Relaxed structures from a DFT study of W on Ti's site at the coherent twin boundary through the cations on (111) in TiN (Fm-3m)

They can include metastable forms and reference structures, such as a clean host or a free molecule. Learned potentials proposed many of the starting structures, and made any amorphous part.

A guest at one site (N126Ti125W), relaxed in r2SCAN:
252
Lattice="8.9782 0 0 -4.4891 7.7754 0 0 0 34.3876" pbc="T T T"
W 1.496 0.864 1.148
Ti 4.483 0.863 1.152
Ti 7.488 0.863 1.152
Ti 0.004 3.451 1.152
Ti 2.989 3.451 1.152
Ti 5.985 3.456 1.152
Ti 1.496 6.048 1.151
Ti -1.498 6.053 1.152
Ti 4.491 6.053 1.152
N -0.02 1.74 2.39
N 3.013 1.74 2.39
N 5.985 1.724 2.366
N -1.493 4.321 2.366
N 1.496 4.317 2.369
N 4.486 4.321 2.366
N -2.993 6.888 2.39
N -0.002 6.913 2.369
N 2.995 6.913 2.369
Ti 0.001 0 3.586
Ti 2.992 0 3.586
Ti 1.496 2.591 3.586
Ti 4.5 2.598 3.594
Ti 7.471 2.598 3.594
Ti 0.001 5.184 3.585
Ti 2.992 5.184 3.585
Ti 5.985 5.171 3.594
Ti 1.496 7.774 3.585
N 1.496 0.864 4.821
N 4.487 0.86 4.825
N 7.484 0.86 4.825
N 0.004 3.456 4.825
N 2.988 3.456 4.825
N 5.985 3.456 4.819
N 1.496 6.048 4.826
N -1.494 6.051 4.825
N 4.487 6.051 4.825
Ti 0.002 1.726 6.043
Ti 2.99 1.726 6.043
Ti 5.985 1.733 6.041
Ti -1.501 4.317 6.041
Ti 4.494 4.317 6.041
Ti -2.993 6.914 6.043
Ti 1.496 4.324 6.05
Ti 0.004 6.909 6.05
Ti 2.989 6.909 6.05
N 0 0 7.234
N 2.993 0 7.234
N 5.985 0.002 7.234
N -1.496 2.592 7.235
N 1.496 2.592 7.234
N 4.489 2.592 7.235
N -2.993 5.184 7.235
N -0.001 5.183 7.234
N 2.994 5.183 7.234
Ti 1.496 0.864 8.53
Ti 4.489 0.865 8.528
Ti 7.482 0.865 8.528
Ti -0.001 3.456 8.528
Ti 2.994 3.456 8.528
Ti 5.985 3.456 8.535
Ti -1.497 6.047 8.528
Ti 1.496 6.048 8.531
Ti 4.49 6.047 8.528
N -0.001 0 9.822
N 2.993 0 9.822
N 5.985 -0.001 9.822
N -1.496 2.592 9.822
N 1.496 2.592 9.822
N 4.489 2.592 9.822
N -2.993 5.184 9.822
N 0.001 5.184 9.822
N 2.992 5.184 9.822
Ti -0.001 1.728 11.008
Ti 2.994 1.728 11.008
Ti 5.985 1.728 11.009
Ti -1.496 4.32 11.009
Ti 1.496 4.319 11.01
Ti 4.489 4.32 11.009
Ti -2.993 6.911 11.008
Ti -0.001 6.912 11.01
Ti 2.993 6.912 11.01
N 1.496 0.864 12.229
N 4.489 0.864 12.23
N 7.482 0.864 12.23
N 0 3.456 12.23
N 2.993 3.456 12.23
N 5.985 3.456 12.23
N -1.496 6.048 12.23
N 1.496 6.048 12.229
N 4.489 6.048 12.23
Ti 0 0 13.468
Ti 2.993 0 13.468
Ti 5.985 0 13.469
Ti -1.496 2.592 13.468
Ti 1.496 2.592 13.468
Ti 4.489 2.592 13.468
Ti -2.993 5.184 13.468
Ti 0 5.184 13.469
Ti 2.993 5.184 13.469
N 0 1.728 14.681
N 2.993 1.728 14.681
N 5.985 1.728 14.681
N -1.497 4.32 14.681
N 1.496 4.319 14.681
N 4.489 4.32 14.681
N -2.993 6.912 14.681
N 0 6.912 14.681
N 2.993 6.912 14.681
Ti 1.496 0.864 15.896
Ti 4.489 0.864 15.897
Ti 7.482 0.864 15.897
Ti 0 3.456 15.897
Ti 2.993 3.456 15.897
Ti 5.985 3.456 15.897
Ti -1.496 6.047 15.897
Ti 1.496 6.048 15.896
Ti 4.489 6.047 15.897
N 0 0 17.122
N 2.993 0 17.122
N 5.985 0 17.122
N -1.496 2.592 17.122
N 1.496 2.592 17.122
N 4.489 2.592 17.122
N -2.993 5.184 17.122
N 0 5.184 17.122
N 2.993 5.184 17.122
Ti 0 1.728 18.346
Ti 2.993 1.728 18.346
Ti 5.985 1.728 18.346
Ti -1.496 4.32 18.346
Ti 1.496 4.32 18.347
Ti 4.489 4.32 18.346
Ti -2.993 6.911 18.346
Ti 0 6.911 18.347
Ti 2.993 6.911 18.347
N 1.496 0.864 19.562
N 4.489 0.864 19.562
N 7.482 0.864 19.562
N 0 3.456 19.562
N 2.993 3.456 19.562
N 5.985 3.456 19.562
N -1.496 6.047 19.562
N 1.496 6.048 19.562
N 4.489 6.047 19.562
Ti 0 0 20.775
Ti 2.993 0 20.775
Ti 5.985 0 20.775
Ti -1.497 2.592 20.775
Ti 1.496 2.592 20.775
Ti 4.489 2.592 20.775
Ti -2.993 5.183 20.775
Ti 0 5.184 20.775
Ti 2.992 5.184 20.775
N 0 1.728 22.013
N 2.993 1.728 22.013
N 5.985 1.728 22.013
N -1.497 4.32 22.013
N 1.496 4.32 22.014
N 4.489 4.32 22.013
N -2.993 6.912 22.013
N 0 6.911 22.014
N 2.993 6.911 22.014
Ti 1.496 0.864 23.234
Ti 4.489 0.864 23.233
Ti 7.482 0.864 23.233
Ti 0 3.456 23.233
Ti 2.993 3.456 23.233
Ti 5.985 3.456 23.235
Ti -1.497 6.047 23.233
Ti 1.496 6.048 23.235
Ti 4.489 6.047 23.233
N 0 0 24.421
N 2.993 0 24.421
N 5.985 0 24.421
N -1.496 2.592 24.421
N 1.496 2.592 24.421
N 4.489 2.592 24.421
N -2.993 5.184 24.421
N 0 5.184 24.421
N 2.992 5.184 24.421
Ti 0 1.728 25.715
Ti 2.993 1.728 25.715
Ti 5.985 1.727 25.715
Ti -1.496 4.32 25.715
Ti 1.496 4.318 25.715
Ti 4.489 4.32 25.715
Ti -2.993 6.911 25.715
Ti -0.001 6.912 25.715
Ti 2.994 6.912 25.715
N 0 0 27.009
N 2.993 0 27.009
N 5.985 0 27.009
N -1.497 2.592 27.009
N 1.496 2.592 27.009
N 4.489 2.592 27.009
N -2.993 5.183 27.009
N 0 5.184 27.009
N 2.993 5.184 27.009
Ti 1.496 0.864 28.194
Ti 4.489 0.865 28.2
Ti 7.482 0.865 28.2
Ti -0.001 3.455 28.2
Ti 2.994 3.455 28.2
Ti 5.985 3.456 28.199
Ti -1.498 6.047 28.2
Ti 1.496 6.048 28.189
Ti 4.491 6.047 28.2
N 0 1.728 29.418
N 2.993 1.728 29.418
N 5.985 1.726 29.417
N -1.495 4.321 29.417
N 1.496 4.321 29.417
N 4.488 4.321 29.417
N -2.993 6.912 29.418
N 0.001 6.911 29.417
N 2.991 6.911 29.417
Ti 0.005 0.003 30.655
Ti 2.987 0.003 30.655
Ti 5.985 0 30.654
Ti 1.496 2.586 30.655
Ti 4.495 2.595 30.652
Ti 7.476 2.595 30.652
Ti 0 5.184 30.654
Ti 2.992 5.184 30.654
Ti 5.985 5.177 30.652
N 1.496 0.864 31.876
N 4.488 0.866 31.869
N 7.483 0.866 31.869
N -0.001 3.454 31.869
N 2.994 3.454 31.869
N 5.985 3.456 31.871
N -1.499 6.048 31.869
N 1.496 6.048 31.876
N 4.491 6.048 31.869
Ti 0 1.728 33.087
Ti 2.993 1.728 33.087
Ti 5.985 1.73 33.089
Ti -1.498 4.319 33.089
Ti 1.496 4.326 33.083
Ti 4.491 4.319 33.089
Ti -2.993 6.911 33.087
Ti 0.005 6.908 33.083
Ti 2.987 6.908 33.083
N 5.985 0.003 34.317
N -1.494 2.59 34.315
N 1.496 2.614 34.295
N 4.486 2.59 34.315
N -2.993 5.187 34.315
N -0.003 5.182 34.317
N 2.996 5.182 34.317
N -1.477 7.764 34.295
N 4.47 7.764 34.295
